Relaxed surfaces of Al5Ga2Mn6Sn (P4/nmm)

Miller indices refer to the conventional cell with roughly a = 3.9 Å, c = 27.8 Å. A slab's termination, or an adsorbate's site, needn't be the most stable one. Unless it was free, the lattice is the bulk crystal's, which may come from another functional.

A (001) slab (10 Al, 4 Ga, 12 Mn and 2 Sn atoms), relaxed in r2SCAN:
28
Lattice="3.9235 0 0 0 3.9235 0 0 0 40.2333" pbc="T T F"
Sn 1.962 0 7.178
Ga 0 0 9.284
Ga 1.962 1.962 9.284
Mn 1.962 0 11.096
Mn 0 1.962 11.128
Al 0 0 12.926
Al 1.962 1.962 12.926
Mn 1.962 0 14.74
Mn 0 1.962 14.707
Al 0 0 16.522
Al 1.962 1.962 16.522
Mn 1.962 0 18.317
Mn 0 1.962 18.323
Al 0 0 20.117
Al 1.962 1.962 20.117
Mn 1.962 0 21.91
Mn 0 1.962 21.916
Al 0 0 23.711
Al 1.962 1.962 23.711
Mn 1.962 0 25.526
Mn 0 1.962 25.493
Al 0 0 27.308
Al 1.962 1.962 27.308
Mn 1.962 0 29.106
Mn 0 1.962 29.138
Ga 0 0 30.949
Ga 1.962 1.962 30.949
Sn 0 1.962 33.053

A (101) slab (30 Al, 12 Ga, 36 Mn and 6 Sn atoms), relaxed in r2SCAN:
84
Lattice="3.9235 0 0 0 28.147 0 0 0 27.0146" pbc="T T F"
Ga 0 17.025 7.13
Mn 1.962 18.73 7.401
Al 0 20.488 7.661
Mn 1.962 22.263 7.851
Al 0 24.031 8.125
Mn 1.962 25.803 8.326
Al 0 27.57 8.597
Mn 1.962 1.219 8.795
Sn 0 14.584 8.851
Al 0 3.005 9.087
Ga 1.962 16.682 9.054
Mn 1.962 4.813 9.298
Mn 0 18.477 9.423
Al 0 6.593 9.617
Al 1.962 20.25 9.625
Mn 1.962 8.397 9.853
Mn 0 22.004 9.853
Ga 0 10.154 10.105
Al 1.962 23.764 10.086
Sn 1.962 12.163 10.342
Mn 0 25.535 10.326
Al 1.962 27.31 10.552
Mn 0 0.947 10.792
Al 1.962 2.728 11.027
Ga 0 16.378 11.026
Mn 0 4.521 11.287
Mn 1.962 18.177 11.354
Al 1.962 6.299 11.549
Al 0 19.984 11.587
Mn 0 8.111 11.835
Mn 1.962 21.742 11.843
Ga 1.962 9.91 12.106
Al 0 23.504 12.059
Mn 1.962 25.272 12.309
Sn 0 13.906 12.531
Al 0 27.046 12.524
Mn 1.962 0.674 12.77
Al 0 2.449 12.991
Ga 1.962 16.048 12.976
Mn 1.962 4.217 13.248
Mn 0 17.886 13.233
Al 0 6.001 13.487
Al 1.962 19.685 13.527
Mn 1.962 7.8 13.781
Mn 0 21.469 13.767
Ga 0 9.638 14.038
Al 1.962 23.237 14.025
Mn 0 25.013 14.245
Sn 1.962 11.779 14.48
Al 1.962 26.787 14.491
Mn 0 0.415 14.706
Ga 0 15.776 14.908
Al 1.962 2.182 14.956
Mn 0 3.944 15.172
Mn 1.962 17.575 15.179
Al 1.962 5.703 15.427
Al 0 19.387 15.465
Mn 0 7.509 15.66
Mn 1.962 21.165 15.728
Ga 1.962 9.308 15.988
Al 0 22.958 15.988
Mn 1.962 24.739 16.224
Al 0 26.523 16.463
Mn 1.962 0.151 16.689
Sn 0 13.523 16.67
Al 0 1.923 16.929
Ga 1.962 15.531 16.909
Mn 1.962 3.683 17.162
Mn 0 17.289 17.161
Al 0 5.436 17.39
Al 1.962 19.093 17.398
Mn 1.962 7.209 17.592
Mn 0 20.873 17.716
Al 1.962 22.68 17.928
Ga 0 9.004 17.96
Sn 1.962 11.102 18.163
Mn 0 24.467 18.22
Al 1.962 26.263 18.418
Mn 0 28.03 18.689
Al 1.962 1.656 18.89
Mn 0 3.423 19.164
Al 1.962 5.198 19.354
Mn 0 6.956 19.614
Ga 1.962 8.661 19.885

A (114) slab (50 Al, 20 Ga, 60 Mn and 10 Sn atoms, net moment 0.4 μB), relaxed in r2SCAN with the first 48 atoms held:
140
Lattice="5.5486 0 0 0 30.0002 0 0 0 27.3374" pbc="T T F"
Sn 1.387 10.247 11.446
Mn 1.387 18.314 11.672
Mn 4.161 18.312 11.671
Mn 1.387 3.745 11.843
Mn 1.387 26.025 11.756
Mn 4.161 26.025 11.756
Mn 4.161 3.765 11.851
Al 0 16.129 12.295
Al 2.774 16.129 12.295
Al 0 23.843 12.38
Al 2.774 23.843 12.38
Al 0 1.556 12.465
Al 2.774 1.556 12.465
Mn 1.387 13.941 12.917
Mn 4.161 13.92 12.908
Mn 1.387 21.661 13.004
Mn 4.161 21.661 13.004
Mn 1.387 29.372 13.088
Mn 4.161 29.373 13.089
Sn 1.387 7.438 13.314
Ga 0 11.72 13.526
Ga 2.774 11.72 13.526
Al 0 19.472 13.626
Al 2.774 19.472 13.626
Al 0 27.187 13.712
Al 2.774 27.187 13.712
Ga 0 4.939 13.812
Ga 2.774 4.939 13.812
Sn 4.161 9.221 14.024
Mn 1.387 17.286 14.249
Mn 4.161 17.287 14.249
Mn 1.387 24.999 14.333
Mn 4.161 24.999 14.333
Mn 1.387 2.739 14.429
Mn 4.161 2.718 14.421
Al 0 15.103 14.873
Al 2.774 15.103 14.873
Al 0 0.53 15.042
Al 2.774 0.53 15.042
Al 0 22.817 14.957
Al 2.774 22.817 14.957
Mn 1.387 12.894 15.486
Mn 4.161 12.915 15.494
Mn 1.387 20.634 15.582
Mn 4.161 20.634 15.582
Mn 1.387 28.347 15.666
Mn 4.161 28.346 15.666
Sn 4.161 6.412 15.891
Al 0.003 18.201 7.156
Al 2.771 18.201 7.156
Al 0 25.96 7.245
Al 2.774 25.96 7.245
Mn 1.387 15.998 7.741
Mn 4.161 16.013 7.732
Mn 1.387 23.756 7.81
Mn 4.161 23.757 7.813
Mn 1.387 1.429 7.949
Mn 4.161 1.425 7.949
Ga 0.028 13.863 8.279
Ga 2.746 13.863 8.279
Al 2.776 21.496 8.346
Al 5.547 21.496 8.346
Al 0 29.199 8.437
Al 2.775 29.199 8.437
Sn 1.387 9.319 8.525
Ga 2.797 6.914 8.561
Ga 5.526 6.914 8.561
Sn 4.161 11.433 8.725
Mn 1.387 19.361 9.044
Mn 4.161 19.36 9.047
Mn 4.161 4.731 9.123
Mn 1.387 27.081 9.148
Mn 4.161 27.081 9.149
Mn 1.387 4.748 9.185
Al 0.003 17.181 9.717
Al 2.772 17.181 9.717
Al 0 24.903 9.797
Al 2.774 24.903 9.797
Al 2.775 2.58 9.895
Al 5.548 2.58 9.895
Mn 1.387 14.984 10.385
Mn 4.161 14.987 10.364
Mn 1.387 22.685 10.422
Mn 4.161 22.685 10.423
Mn 1.387 0.364 10.523
Mn 4.161 0.367 10.531
Sn 4.161 8.426 10.716
Ga 0 12.769 10.882
Ga 2.775 12.769 10.882
Al 0 20.496 11.014
Al 2.774 20.496 11.014
Al 0 28.201 11.114
Al 2.774 28.201 11.114
Ga 0.002 5.941 11.187
Ga 2.772 5.941 11.187
Ga 2.778 10.717 16.154
Ga 5.545 10.717 16.154
Al 0 18.458 16.252
Al 2.774 18.458 16.252
Al 0 26.172 16.311
Al 2.774 26.172 16.311
Ga 0.001 3.888 16.458
Ga 2.773 3.888 16.458
Sn 1.387 8.236 16.622
Mn 1.387 16.269 16.792
Mn 4.161 16.271 16.799
Mn 1.387 23.998 16.891
Mn 4.161 24 16.892
Mn 1.387 1.668 16.975
Mn 4.161 1.671 16.956
Al 0.002 14.071 17.433
Al 2.773 14.071 17.433
Al 0 21.791 17.522
Al 2.775 21.791 17.522
Al 2.777 29.471 17.62
Al 5.546 29.471 17.62
Mn 1.387 11.928 18.219
Mn 4.161 11.913 18.162
Mn 1.387 19.649 18.306
Mn 4.161 19.649 18.309
Mn 1.387 27.29 18.281
Mn 4.161 27.29 18.283
Sn 1.387 5.216 18.617
Sn 4.161 7.34 18.812
Ga 0.023 9.745 18.78
Ga 2.751 9.745 18.78
Al 0.001 17.398 18.863
Al 2.773 17.398 18.863
Al 0.001 25.16 18.987
Al 2.774 25.16 18.987
Ga 2.803 2.783 19.06
Ga 5.52 2.783 19.06
Mn 1.387 15.183 19.386
Mn 4.161 15.178 19.388
Mn 1.387 22.928 19.477
Mn 4.161 22.935 19.477
Mn 1.387 0.632 19.608
Mn 4.161 0.647 19.598
Al 2.777 28.439 20.177
Al 5.545 28.439 20.177

A (100) slab (30 Al, 12 Ga, 36 Mn and 6 Sn atoms), relaxed in r2SCAN:
84
Lattice="3.9235 0 0 0 27.8722 0 0 0 24.0887" pbc="T T F"
Ga 0 17.195 7.03
Mn 1.962 22.509 7.031
Mn 1.962 26.101 7.035
Al 0 0.024 7.082
Mn 1.962 1.827 7.05
Al 0 3.622 7.111
Mn 1.962 5.418 7.081
Mn 1.962 18.926 7.055
Al 0 20.724 7.076
Al 0 24.305 7.074
Al 0 7.203 7.161
Mn 1.962 9.001 7.154
Ga 0 10.753 7.172
Sn 1.962 12.8 7.289
Sn 0 14.991 8.94
Ga 1.962 17.127 8.975
Mn 0 22.514 9.048
Al 1.962 24.304 9.042
Al 1.962 0.016 9.052
Mn 0 1.811 9.069
Al 1.962 3.602 9.08
Mn 0 5.401 9.109
Al 1.962 7.17 9.131
Mn 0 18.967 9.094
Al 1.962 20.742 9.055
Mn 0 26.095 9.052
Mn 0 8.955 9.179
Ga 1.962 10.743 9.168
Sn 1.962 13.017 10.941
Al 0 0.005 11.044
Ga 0 17.037 10.981
Mn 1.962 18.883 11.041
Al 0 20.741 11.029
Mn 1.962 22.536 11.044
Al 0 24.312 11.029
Mn 1.962 1.789 11.069
Al 0 3.573 11.065
Mn 1.962 5.354 11.102
Al 0 7.15 11.11
Mn 1.962 8.976 11.146
Ga 0 10.829 11.129
Mn 1.962 26.095 11.053
Mn 0 18.901 12.946
Mn 0 1.778 13.025
Mn 0 5.336 13.038
Ga 1.962 17.046 12.968
Al 1.962 20.726 12.977
Mn 0 22.521 12.981
Al 1.962 24.302 13.015
Mn 0 26.085 13.008
Al 1.962 27.869 13.033
Al 1.962 3.56 13.05
Al 1.962 7.13 13.057
Mn 0 8.988 13.051
Ga 1.962 10.831 13.117
Sn 0 14.857 13.177
Ga 0 17.144 14.928
Mn 1.962 18.927 14.913
Mn 1.962 1.776 15.026
Al 0 3.565 15.037
Mn 1.962 5.354 15.035
Al 0 7.124 15.032
Mn 1.962 8.899 14.999
Al 0 20.71 14.957
Mn 1.962 22.478 14.975
Al 0 24.275 15.001
Mn 1.962 26.064 15.009
Al 0 27.858 15.025
Ga 0 10.737 15.122
Sn 1.962 12.873 15.161
Sn 0 15.08 16.796
Ga 1.962 17.13 16.923
Mn 0 18.884 16.94
Al 1.962 20.682 16.928
Mn 0 1.769 17.044
Al 1.962 3.561 17.007
Al 1.962 7.137 17.012
Mn 0 8.934 17.038
Mn 0 22.465 17.003
Al 1.962 24.258 16.97
Mn 0 26.05 17.028
Al 1.962 27.849 16.997
Mn 0 5.355 17.052
Ga 1.962 10.664 17.067

A (102) slab (30 Al, 12 Ga, 36 Mn and 6 Sn atoms), relaxed in r2SCAN:
84
Lattice="3.9235 0 0 0 28.9558 0 0 0 29.5962" pbc="T T F"
Ga 0 16.733 7.076
Mn 1.962 18.381 7.568
Al 0 20.048 8.118
Sn 0 14.127 8.376
Mn 1.962 21.748 8.561
Ga 1.962 16.096 8.917
Al 0 23.44 9.044
Mn 1.962 25.145 9.499
Mn 0 17.765 9.559
Al 1.962 19.509 10.02
Al 0 26.84 10.009
Mn 0 21.214 10.502
Mn 1.962 28.582 10.452
Ga 0 15.445 10.855
Al 0 1.345 10.994
Al 1.962 22.899 10.972
Mn 1.962 17.211 11.432
Mn 0 24.591 11.447
Mn 1.962 3.104 11.45
Al 0 18.96 11.922
Al 1.962 26.305 11.916
Al 0 4.822 12.034
Sn 0 12.795 12.222
Mn 1.962 20.651 12.43
Mn 0 28.033 12.4
Mn 1.962 6.569 12.545
Ga 1.962 14.872 12.749
Al 1.962 0.798 12.88
Al 0 22.357 12.897
Ga 0 8.264 13.056
Mn 0 16.642 13.246
Mn 0 2.535 13.394
Mn 1.962 24.053 13.385
Sn 1.962 10.235 13.671
Al 1.962 18.386 13.803
Al 0 25.767 13.837
Al 1.962 4.239 13.908
Mn 0 20.111 14.303
Mn 1.962 27.479 14.323
Mn 0 5.957 14.449
Ga 0 14.354 14.632
Al 0 0.238 14.787
Al 1.962 21.807 14.809
Ga 1.962 7.691 14.966
Mn 1.962 16.089 15.147
Mn 1.962 1.933 15.293
Mn 0 23.522 15.273
Al 0 17.806 15.688
Al 0 3.659 15.792
Al 1.962 25.234 15.758
Sn 0 11.811 15.931
Mn 1.962 19.51 16.202
Mn 0 26.948 16.21
Mn 1.962 5.403 16.35
Ga 1.962 13.783 16.542
Al 0 21.247 16.715
Al 1.962 28.643 16.698
Ga 0 7.172 16.849
Mn 0 15.477 17.051
Mn 0 1.394 17.166
Mn 1.962 22.968 17.195
Sn 1.962 9.249 17.378
Al 1.962 17.224 17.562
Al 1.962 3.085 17.674
Al 0 24.695 17.679
Mn 0 18.942 18.146
Mn 1.962 26.409 18.149
Mn 0 4.832 18.164
Al 1.962 20.7 18.602
Al 0 28.102 18.623
Ga 1.962 6.598 18.742
Mn 1.962 0.83 19.093
Mn 0 22.419 19.143
Al 0 2.535 19.576
Al 1.962 24.161 19.586
Mn 1.962 4.279 20.037
Mn 0 25.856 20.097
Al 1.962 27.56 20.551
Ga 0 5.948 20.679
Mn 0 0.296 21.035
Sn 1.962 7.918 21.221
Al 1.962 1.996 21.478
Mn 0 3.664 22.028
Ga 1.962 5.311 22.52

A (114) slab (50 Al, 20 Ga, 60 Mn and 10 Sn atoms, net moment 0.5 μB), relaxed in r2SCAN with the first 50 atoms held:
140
Lattice="5.5486 0 0 0 30.0002 0 0 0 26.9427" pbc="T T F"
Al 0 18.182 11.276
Al 2.774 18.182 11.276
Al 0 3.608 11.446
Al 2.774 3.608 11.446
Al 0 25.895 11.361
Al 2.774 25.895 11.361
Mn 1.387 15.993 11.898
Mn 4.161 15.973 11.89
Mn 1.387 23.713 11.985
Mn 4.161 23.713 11.985
Mn 1.387 1.424 12.07
Mn 4.161 1.426 12.07
Sn 1.387 9.491 12.295
Ga 0 13.773 12.507
Ga 2.774 13.773 12.507
Al 0 21.524 12.607
Al 2.774 21.524 12.607
Al 0 29.24 12.693
Al 2.774 29.24 12.693
Ga 0 6.991 12.793
Ga 2.774 6.991 12.793
Sn 4.161 11.273 13.005
Mn 1.387 19.338 13.23
Mn 4.161 19.34 13.23
Mn 1.387 27.051 13.314
Mn 4.161 27.051 13.314
Mn 1.387 4.791 13.41
Mn 4.161 4.771 13.402
Al 0 17.156 13.854
Al 2.774 17.156 13.854
Al 0 24.869 13.939
Al 2.774 24.869 13.939
Al 0 2.582 14.024
Al 2.774 2.582 14.024
Mn 1.387 14.946 14.467
Mn 4.161 14.967 14.475
Mn 1.387 0.4 14.648
Mn 4.161 0.398 14.647
Mn 1.387 22.687 14.563
Mn 4.161 22.687 14.563
Sn 4.161 8.464 14.873
Ga 0 12.747 15.084
Ga 2.774 12.747 15.084
Al 0 20.498 15.185
Al 2.774 20.498 15.185
Al 0 28.214 15.27
Al 2.774 28.214 15.27
Ga 0 5.965 15.371
Ga 2.774 5.965 15.371
Sn 1.387 10.247 15.582
Ga 0.043 15.919 7.387
Ga 2.731 15.919 7.387
Ga 2.782 8.887 7.507
Ga 5.541 8.887 7.507
Sn 1.387 11.335 7.526
Al 0 23.651 7.484
Al 2.774 23.651 7.484
Al 0 1.365 7.577
Al 2.774 1.365 7.577
Sn 4.161 13.396 7.837
Mn 1.387 21.444 8.039
Mn 4.161 21.441 8.032
Mn 1.387 29.15 8.123
Mn 4.161 29.152 8.122
Mn 1.387 6.804 8.3
Mn 4.161 6.803 8.275
Al 0.002 19.201 8.604
Al 2.773 19.201 8.604
Al 2.775 26.891 8.667
Al 5.548 26.891 8.667
Al 2.777 4.575 8.753
Al 5.546 4.575 8.753
Mn 1.387 17.038 9.308
Mn 4.161 17.045 9.289
Mn 1.387 24.771 9.387
Mn 4.161 24.772 9.389
Mn 1.387 2.471 9.492
Mn 4.161 2.477 9.49
Sn 4.161 10.547 9.526
Ga 2.775 14.807 9.919
Ga 5.548 14.807 9.919
Al 0 22.585 10.028
Al 2.774 22.585 10.028
Al 0 0.292 10.117
Al 2.774 0.292 10.117
Ga 2.78 8.024 10.228
Ga 5.543 8.024 10.228
Sn 1.387 12.258 10.459
Mn 1.387 20.372 10.664
Mn 4.161 20.371 10.664
Mn 1.387 28.07 10.735
Mn 4.161 28.071 10.735
Mn 1.387 5.761 10.826
Mn 4.161 5.812 10.852
Mn 1.387 18.306 15.806
Mn 4.161 18.308 15.809
Mn 4.161 3.74 15.936
Mn 1.387 26.012 15.907
Mn 4.161 26.013 15.907
Mn 1.387 3.736 15.957
Al 2.775 16.145 16.473
Al 5.548 16.145 16.473
Al 2.777 1.551 16.616
Al 5.546 1.551 16.616
Al 0 23.844 16.573
Al 2.774 23.844 16.573
Mn 1.387 13.946 16.991
Mn 4.161 13.934 16.997
Mn 1.387 21.657 17.107
Mn 4.161 21.658 17.108
Mn 1.387 29.373 17.197
Mn 4.161 29.373 17.195
Sn 1.387 7.302 17.536
Ga 0.019 11.697 17.725
Ga 2.756 11.697 17.725
Al 0 19.46 17.736
Al 2.775 19.46 17.736
Sn 4.161 9.271 17.811
Al 0.001 27.172 17.843
Al 2.774 27.172 17.843
Ga 2.807 4.892 18.019
Ga 5.516 4.892 18.019
Mn 1.387 17.333 18.515
Mn 4.161 17.325 18.508
Mn 1.387 2.759 18.598
Mn 4.161 2.765 18.588
Mn 1.387 25.023 18.625
Mn 4.161 25.021 18.625
Al 2.778 15.102 19.067
Al 5.545 15.102 19.067
Al 0 22.773 19.182
Al 2.774 22.773 19.182
Al 2.777 0.547 19.262
Al 5.546 0.547 19.262
Mn 1.387 12.904 19.59
Mn 4.161 12.876 19.589
Mn 1.387 20.554 19.702
Mn 4.161 20.552 19.703
Mn 1.387 28.321 19.791
Mn 4.161 28.319 19.791

A (113) slab (40 Al, 16 Ga, 48 Mn and 8 Sn atoms, net moment 0.9 μB), relaxed in r2SCAN with the first 43 atoms held:
112
Lattice="5.5486 0 0 2.7743 29.0884 0 0 0 24.7573" pbc="T T F"
Mn 4.161 5.846 10.446
Mn 1.387 5.868 10.452
Mn 4.161 16.098 10.611
Mn 6.936 16.076 10.605
Al 2.774 21.67 10.828
Al 5.549 21.67 10.828
Mn 4.161 27.238 11.043
Mn 6.936 27.238 11.043
Al 2.774 3.721 11.259
Al 5.549 3.721 11.259
Ga 2.774 13.94 11.415
Ga 5.549 13.94 11.415
Sn 4.161 9.656 11.583
Mn 4.161 19.548 11.642
Mn 6.936 19.549 11.642
Al 2.774 25.119 11.858
Al 5.549 25.119 11.858
Mn 1.387 1.603 12.074
Mn 4.161 1.601 12.073
Sn 1.387 11.495 12.132
Ga 2.774 7.21 12.301
Ga 5.549 7.21 12.301
Al 2.774 17.429 12.457
Al 5.549 17.429 12.457
Mn 4.161 23.001 12.673
Mn 6.936 23.001 12.673
Al 2.774 28.569 12.888
Al 5.549 28.569 12.888
Mn 1.387 5.053 13.104
Mn 4.161 5.074 13.11
Mn 4.161 15.283 13.263
Mn 6.936 15.304 13.27
Al 2.774 20.876 13.486
Al 5.549 20.876 13.486
Mn 4.161 26.444 13.701
Mn 6.936 26.444 13.701
Al 2.774 2.928 13.917
Al 5.549 2.928 13.917
Ga 2.774 13.146 14.073
Ga 5.549 13.146 14.073
Sn 1.387 8.862 14.242
Mn 4.161 18.755 14.3
Mn 6.936 18.754 14.3
Al 2.773 19.061 7.16
Al 5.55 19.061 7.16
Mn 4.161 24.601 7.359
Mn 6.936 24.598 7.358
Al 2.772 1.148 7.595
Al 5.551 1.148 7.595
Mn 1.387 6.598 7.783
Mn 4.161 6.574 7.774
Mn 4.161 16.921 7.917
Mn 6.936 16.903 7.906
Al 2.775 22.435 8.058
Al 5.548 22.435 8.058
Mn 4.161 28.043 8.255
Mn 6.936 28.043 8.254
Al 2.769 4.432 8.497
Al 5.554 4.432 8.497
Ga 2.746 14.816 8.638
Ga 5.577 14.816 8.638
Mn 4.161 20.372 8.95
Mn 6.936 20.378 8.947
Al 2.774 25.942 9.192
Al 5.549 25.942 9.192
Sn 1.387 10.407 9.32
Mn 1.387 2.41 9.409
Mn 4.161 2.399 9.405
Sn 4.161 12.452 9.355
Ga 2.802 8.003 9.501
Ga 5.52 8.003 9.501
Al 2.77 18.245 9.795
Al 5.553 18.245 9.795
Mn 4.161 23.787 10.035
Mn 6.936 23.784 10.035
Al 2.774 0.269 10.204
Al 5.549 0.269 10.204
Al 2.774 24.323 14.551
Al 5.549 24.323 14.551
Mn 1.387 0.806 14.701
Mn 4.161 0.805 14.7
Sn 4.161 10.656 14.91
Ga 2.777 6.362 14.981
Ga 5.545 6.362 14.981
Al 2.772 16.614 15.121
Al 5.551 16.614 15.121
Mn 4.161 22.184 15.358
Mn 6.936 22.183 15.357
Al 2.773 27.744 15.541
Al 5.55 27.744 15.541
Mn 1.387 4.192 15.798
Mn 4.161 4.185 15.824
Mn 1.387 14.495 15.927
Mn 4.161 14.56 16.081
Al 2.774 20.127 16.255
Al 5.549 20.127 16.255
Mn 4.161 25.653 16.493
Mn 6.936 25.653 16.494
Al 2.771 2.102 16.672
Al 5.552 2.102 16.672
Ga 2.779 12.438 16.772
Ga 5.544 12.438 16.772
Sn 4.161 7.963 16.931
Sn 1.387 10.012 17.05
Mn 4.161 17.954 16.955
Mn 6.936 17.958 16.952
Al 2.774 23.461 17.159
Al 5.549 23.461 17.159
Mn 4.161 29.035 17.394
Mn 6.936 29.042 17.395
Ga 2.725 5.514 17.591
Ga 5.598 5.514 17.591

A (113) slab (40 Al, 16 Ga, 48 Mn and 8 Sn atoms, net moment 0.3 μB), relaxed in r2SCAN with the first 48 atoms held:
112
Lattice="5.5486 0 0 2.7743 29.0884 0 0 0 26.3738" pbc="T T F"
Mn 4.161 27.238 11.043
Mn 6.936 27.238 11.043
Al 2.774 3.721 11.259
Al 5.549 3.721 11.259
Ga 2.774 13.94 11.415
Ga 5.549 13.94 11.415
Sn 4.161 9.656 11.583
Mn 4.161 19.548 11.642
Mn 6.936 19.549 11.642
Al 2.774 25.119 11.858
Al 5.549 25.119 11.858
Mn 1.387 1.603 12.074
Mn 4.161 1.601 12.073
Sn 1.387 11.495 12.132
Ga 2.774 7.21 12.301
Ga 5.549 7.21 12.301
Al 2.774 17.429 12.457
Al 5.549 17.429 12.457
Mn 4.161 23.001 12.673
Mn 6.936 23.001 12.673
Al 2.774 28.569 12.888
Al 5.549 28.569 12.888
Mn 1.387 5.053 13.104
Mn 4.161 5.074 13.11
Mn 4.161 15.283 13.263
Mn 6.936 15.304 13.27
Al 2.774 20.876 13.486
Al 5.549 20.876 13.486
Mn 4.161 26.444 13.701
Mn 6.936 26.444 13.701
Al 2.774 2.928 13.917
Al 5.549 2.928 13.917
Ga 2.774 13.146 14.073
Ga 5.549 13.146 14.073
Sn 1.387 8.862 14.242
Mn 4.161 18.755 14.3
Mn 6.936 18.754 14.3
Al 2.774 24.326 14.516
Al 5.549 24.326 14.516
Mn 1.387 0.807 14.732
Mn 4.161 0.809 14.732
Sn 4.161 10.701 14.791
Ga 2.774 6.417 14.959
Ga 5.549 6.417 14.959
Al 2.774 16.635 15.115
Al 5.549 16.635 15.115
Mn 4.161 22.207 15.331
Mn 6.936 22.207 15.331
Al 2.772 18.985 7.151
Al 5.551 18.985 7.151
Mn 6.936 16.85 7.943
Mn 4.161 16.861 7.941
Al 2.775 22.465 8.173
Al 5.548 22.465 8.173
Ga 2.741 14.775 8.703
Ga 5.582 14.775 8.703
Mn 4.161 20.363 8.914
Mn 6.936 20.369 8.908
Al 2.774 25.955 9.242
Al 5.549 25.955 9.242
Mn 1.387 2.381 9.42
Mn 4.161 2.383 9.418
Sn 1.387 10.327 9.358
Sn 4.161 12.405 9.395
Ga 2.789 7.92 9.613
Ga 5.534 7.92 9.613
Al 2.771 18.242 9.795
Al 5.552 18.242 9.795
Mn 4.161 23.83 9.936
Mn 6.936 23.829 9.936
Al 2.775 0.205 10.127
Al 5.548 0.205 10.127
Mn 4.161 5.773 10.274
Mn 1.387 5.859 10.455
Mn 4.161 16.11 10.641
Mn 6.936 16.105 10.662
Al 2.774 21.677 10.803
Al 5.549 21.677 10.803
Al 2.774 27.779 15.569
Al 5.549 27.779 15.569
Mn 1.387 4.248 15.71
Mn 4.161 4.246 15.733
Mn 1.387 14.494 15.921
Mn 4.161 14.578 16.098
Al 2.774 20.06 16.192
Al 5.549 20.06 16.192
Mn 4.161 25.657 16.35
Mn 6.936 25.656 16.35
Al 2.771 2.118 16.575
Al 5.552 2.118 16.575
Ga 2.788 12.433 16.767
Ga 5.534 12.433 16.767
Sn 4.161 7.922 16.994
Sn 1.387 10.025 17.019
Mn 4.161 17.922 16.998
Mn 6.936 17.919 16.99
Al 2.774 23.502 17.201
Al 5.549 23.502 17.201
Mn 1.387 0 17.435
Mn 4.161 0.004 17.432
Ga 2.742 5.548 17.687
Ga 5.581 5.548 17.687
Mn 4.161 21.392 18.039
Mn 6.936 21.394 18.04
Al 2.774 27.034 18.32
Al 5.549 27.034 18.32
Mn 1.387 3.473 18.44
Mn 4.161 3.462 18.439
Mn 4.161 24.873 19.013
Mn 6.936 24.87 19.012
Al 2.773 1.327 19.214
Al 5.55 1.327 19.214

A (113) slab (40 Al, 16 Ga, 48 Mn and 8 Sn atoms), relaxed in r2SCAN:
112
Lattice="5.5486 0 0 2.7743 29.0884 0 0 0 24.7602" pbc="T T F"
Mn 4.161 17.924 7.289
Mn 6.936 17.949 7.279
Al 2.774 23.297 7.413
Al 5.549 23.297 7.413
Mn 4.161 28.704 7.466
Mn 6.936 28.703 7.466
Al 2.784 5.273 7.652
Al 5.539 5.273 7.652
Ga 2.802 15.85 7.979
Ga 5.521 15.85 7.979
Mn 4.161 21.137 8.105
Mn 6.936 21.14 8.106
Al 2.775 26.566 8.22
Al 5.548 26.566 8.22
Mn 1.387 3.086 8.316
Mn 4.161 3.085 8.337
Sn 1.387 13.428 8.638
Sn 4.161 11.187 8.672
Ga 2.761 8.749 8.763
Ga 5.562 8.749 8.763
Al 2.778 19.14 9.189
Al 5.545 19.14 9.189
Mn 4.161 24.564 9.197
Mn 6.936 24.563 9.201
Al 2.774 0.982 9.268
Al 5.549 0.982 9.268
Mn 1.387 6.609 9.421
Mn 4.161 6.625 9.491
Mn 4.161 17.042 10.035
Mn 6.936 17.038 10.013
Al 2.775 22.463 10.053
Al 5.548 22.463 10.053
Mn 4.161 27.948 10.164
Mn 6.936 27.948 10.164
Al 2.772 4.446 10.255
Al 5.551 4.446 10.255
Ga 2.78 14.873 10.674
Ga 5.543 14.873 10.674
Sn 1.387 10.443 10.831
Mn 4.161 20.421 11.001
Mn 6.936 20.426 10.998
Al 2.774 25.885 11.024
Al 5.549 25.885 11.024
Mn 1.387 2.313 11.084
Mn 4.161 2.31 11.082
Ga 2.75 7.888 11.389
Ga 5.572 7.888 11.389
Sn 4.161 12.384 11.484
Al 2.77 18.341 11.853
Al 5.553 18.341 11.853
Mn 4.161 23.801 11.91
Mn 6.936 23.801 11.91
Al 2.773 0.216 11.957
Al 5.55 0.216 11.957
Mn 4.161 5.746 12.164
Mn 1.387 5.761 12.16
Mn 4.161 16.198 12.598
Mn 6.936 16.184 12.601
Al 2.773 21.728 12.803
Al 5.55 21.728 12.803
Al 2.77 3.603 12.908
Al 5.553 3.603 12.908
Mn 4.161 27.233 12.851
Mn 6.936 27.232 12.851
Sn 4.161 9.561 13.277
Ga 2.751 14.058 13.373
Ga 5.572 14.058 13.373
Mn 4.161 19.635 13.679
Mn 6.936 19.632 13.677
Al 2.774 25.149 13.737
Al 5.549 25.149 13.737
Mn 1.387 1.519 13.762
Mn 4.161 1.524 13.76
Sn 1.387 11.504 13.923
Ga 2.78 7.071 14.088
Ga 5.543 7.071 14.088
Al 2.772 17.499 14.507
Al 5.551 17.499 14.507
Mn 4.161 23.086 14.596
Mn 6.936 23.086 14.596
Mn 1.387 4.907 14.749
Mn 4.161 4.903 14.727
Al 2.774 28.57 14.708
Al 5.549 28.57 14.708
Mn 4.161 15.32 15.272
Mn 6.936 15.336 15.341
Al 2.774 20.963 15.493
Al 5.549 20.963 15.493
Al 2.778 2.805 15.572
Al 5.545 2.805 15.572
Mn 4.161 26.471 15.56
Mn 6.936 26.47 15.564
Ga 2.761 13.194 15.997
Ga 5.562 13.194 15.997
Sn 1.387 8.515 16.123
Sn 4.161 10.756 16.087
Mn 4.161 18.861 16.424
Mn 6.936 18.861 16.445
Al 2.773 24.467 16.54
Al 5.55 24.467 16.54
Mn 1.387 0.805 16.656
Mn 4.161 0.808 16.656
Ga 2.802 6.093 16.783
Ga 5.521 6.093 16.783
Al 2.784 16.673 17.109
Al 5.539 16.673 17.109
Mn 4.161 22.33 17.294
Mn 6.936 22.33 17.295
Al 2.775 27.736 17.348
Al 5.548 27.736 17.348
Mn 1.387 3.993 17.483
Mn 4.161 4.019 17.472
